Relaxed structures: Pmmn Cu3Sn(021) on R-3m Sb(0001)

2 cells of Cu3Sn(021) on 6 of Sb(0001), with [100] along [1-210]; the film is strained by +2.6% and +1.1% in the plane and −2.0% along its normal. The learned potential PET-MAD placed the film on the substrate, for up to three pairs of terminations. DFT then relaxed up to 6 Å on each side of the interface, with the rest of the substrate held and the rest of the film rigid, and the same atoms of each slab alone.

The interface (60 Cu, 48 Sb and 20 Sn atoms), relaxed in r2SCAN+rVV10:
128
Lattice="4.3296 0 0 0 22.4975 0 0 0 38.4" pbc="T T F"
Sb 0.001 0.005 6.762
Sb 2.166 3.755 6.762
Sb 0.001 7.504 6.762
Sb 2.166 11.254 6.762
Sb 0.001 15.004 6.762
Sb 2.166 18.753 6.762
Sb 2.168 1.255 8.264
Sb 0.003 5.004 8.264
Sb 2.168 8.754 8.264
Sb 0.003 12.503 8.264
Sb 2.168 16.253 8.264
Sb 0.003 20.003 8.264
Sb 0.005 2.503 10.584
Sb 2.17 6.253 10.584
Sb 0.005 10.002 10.584
Sb 2.17 13.752 10.584
Sb 0.005 17.502 10.584
Sb 2.17 21.251 10.584
Sb 0 0 12.073
Sb 2.165 3.75 12.073
Sb 0 7.499 12.073
Sb 2.165 11.249 12.073
Sb 0 14.998 12.073
Sb 2.165 18.748 12.073
Sb 2.165 1.25 14.335
Sb 0 5 14.335
Sb 2.165 8.749 14.335
Sb 0 12.499 14.335
Sb 2.165 16.248 14.335
Sb 0 19.998 14.335
Sb 0.019 10.006 15.844
Sb 2.144 21.255 15.845
Sb 0.001 2.508 15.903
Sb 2.184 6.265 15.862
Sb 2.163 13.757 15.904
Sb 4.309 17.514 15.861
Sb 2.16 3.804 18.049
Sb 0.236 7.483 18.041
Sb 2.333 11.174 18.026
Sb 1.924 18.732 18.039
Sb 4.161 22.423 18.025
Sb 0.004 15.055 18.051
Sb 1.987 1.267 19.43
Sb 0.176 12.516 19.428
Sb 0.028 5.086 19.673
Sb 2.401 8.627 19.721
Sb 2.135 16.339 19.678
Sb 4.087 19.875 19.717
Cu 1.222 4.225 21.827
Cu 1.131 6.877 21.784
Sn 0.787 9.895 21.823
Cu 0.922 15.475 21.824
Cu 1.013 18.13 21.784
Sn 1.357 21.144 21.825
Cu 1.251 1.389 21.905
Cu 0.892 12.637 21.906
Sn 3.386 2.812 22.377
Cu 3.293 5.612 22.367
Cu 3.213 8.133 22.396
Sn 3.087 14.06 22.377
Cu 3.18 16.864 22.364
Cu 3.262 19.385 22.396
Cu 3.476 0.145 22.633
Cu 2.998 11.395 22.635
Cu 1.051 8.297 23.991
Cu 1.092 19.546 23.993
Cu 1.214 0.133 24.082
Cu 1.159 2.756 24.123
Sn 1.097 5.543 24.095
Cu 0.929 11.381 24.082
Cu 0.983 14.005 24.122
Sn 1.046 16.793 24.093
Cu 3.237 7.036 24.73
Sn 3.177 9.756 24.711
Cu 3.235 18.285 24.729
Sn 3.295 21.006 24.712
Cu 3.302 1.471 24.82
Cu 3.282 4.045 24.829
Cu 3.17 12.72 24.82
Cu 3.19 15.295 24.828
Cu 1.068 7.157 26.263
Cu 1.075 18.404 26.264
Sn 1.087 1.356 26.437
Cu 1.077 4.112 26.398
Cu 1.051 9.757 26.369
Sn 1.055 12.605 26.437
Cu 1.065 15.361 26.398
Cu 1.092 21.005 26.369
Cu 3.236 2.831 27.083
Sn 3.236 5.601 27.06
Cu 3.237 8.417 27.078
Cu 3.235 11.044 27.101
Cu 3.236 14.08 27.083
Sn 3.236 16.85 27.06
Cu 3.237 19.666 27.078
Cu 3.235 22.293 27.101
Cu 1.072 2.954 28.648
Cu 1.068 11.086 28.634
Cu 1.072 14.202 28.648
Cu 1.068 22.335 28.634
Cu 1.07 5.501 28.726
Sn 1.072 8.355 28.707
Cu 1.07 16.75 28.726
Sn 1.072 19.604 28.707
Sn 3.233 1.349 29.267
Cu 3.235 4.182 29.329
Cu 3.235 9.789 29.308
Sn 3.233 12.598 29.267
Cu 3.235 15.43 29.329
Cu 3.235 21.038 29.308
Cu 3.235 6.918 29.369
Cu 3.235 18.166 29.369
Cu 1.068 1.276 30.946
Cu 1.068 9.933 30.946
Cu 1.068 12.525 30.946
Cu 1.068 21.182 30.946
Cu 1.067 6.873 30.954
Cu 1.067 18.122 30.954
Sn 1.067 4.121 31.259
Sn 1.067 15.37 31.259
Cu 3.231 5.604 31.414
Cu 3.232 11.174 31.439
Cu 3.232 16.853 31.414
Cu 3.232 22.422 31.439
Cu 3.232 2.637 31.502
Cu 3.232 13.886 31.502
Sn 3.229 8.41 31.749
Sn 3.229 19.659 31.749

The strained slab of Pmmn Cu3Sn(021) alone (60 Cu and 20 Sn atoms), relaxed in r2SCAN+rVV10:
80
Lattice="4.3296 0 0 0 22.4975 0 0 0 24" pbc="T T F"
Sn 1.067 9.746 6.985
Sn 1.067 20.995 6.985
Cu 1.065 4.311 7.192
Cu 1.067 15.56 7.192
Cu 1.065 1.339 7.301
Cu 1.066 6.987 7.282
Cu 1.067 12.588 7.3
Cu 1.067 18.236 7.283
Sn 3.231 2.821 7.469
Sn 3.233 14.07 7.469
Cu 3.231 0.077 7.772
Cu 3.231 5.633 7.764
Cu 3.231 8.22 7.788
Cu 3.232 11.326 7.771
Cu 3.233 16.882 7.764
Cu 3.232 19.469 7.789
Cu 1.069 0.022 9.331
Cu 1.069 11.271 9.331
Cu 1.068 2.766 9.386
Sn 1.068 5.562 9.444
Cu 1.069 8.386 9.431
Cu 1.07 14.014 9.386
Sn 1.069 16.81 9.444
Cu 1.069 19.635 9.432
Cu 3.234 1.442 10.002
Sn 3.234 9.816 9.981
Cu 3.235 12.69 10.002
Sn 3.234 21.065 9.982
Cu 3.234 3.989 10.06
Cu 3.234 7.074 10.05
Cu 3.235 15.238 10.06
Cu 3.235 18.323 10.05
Cu 1.071 7.138 11.609
Cu 1.072 18.387 11.61
Sn 1.071 1.36 11.666
Cu 1.071 4.102 11.695
Cu 1.071 9.775 11.698
Sn 1.071 12.608 11.666
Cu 1.071 15.351 11.695
Cu 1.071 21.023 11.699
Sn 3.236 5.603 12.333
Sn 3.236 16.852 12.333
Cu 3.236 2.833 12.356
Cu 3.238 8.419 12.351
Cu 3.235 11.047 12.375
Cu 3.236 14.082 12.356
Cu 3.238 19.668 12.351
Cu 3.235 22.296 12.375
Cu 1.072 2.956 13.921
Cu 1.068 11.089 13.908
Cu 1.072 14.205 13.921
Cu 1.068 22.338 13.908
Cu 1.07 5.504 13.999
Sn 1.072 8.358 13.981
Cu 1.07 16.752 13.999
Sn 1.072 19.606 13.981
Sn 3.234 1.352 14.541
Sn 3.234 12.601 14.541
Cu 3.236 4.184 14.602
Cu 3.236 6.92 14.642
Cu 3.235 9.792 14.582
Cu 3.236 15.433 14.602
Cu 3.236 18.169 14.642
Cu 3.235 21.041 14.582
Cu 1.069 1.279 16.219
Cu 1.067 6.875 16.227
Cu 1.068 9.936 16.219
Cu 1.069 12.527 16.219
Cu 1.067 18.124 16.227
Cu 1.068 21.184 16.219
Sn 1.067 4.124 16.532
Sn 1.067 15.372 16.532
Cu 3.232 5.607 16.687
Cu 3.233 11.176 16.712
Cu 3.232 16.855 16.687
Cu 3.233 22.425 16.712
Cu 3.232 2.639 16.775
Cu 3.232 13.888 16.775
Sn 3.229 8.413 17.022
Sn 3.229 19.662 17.022
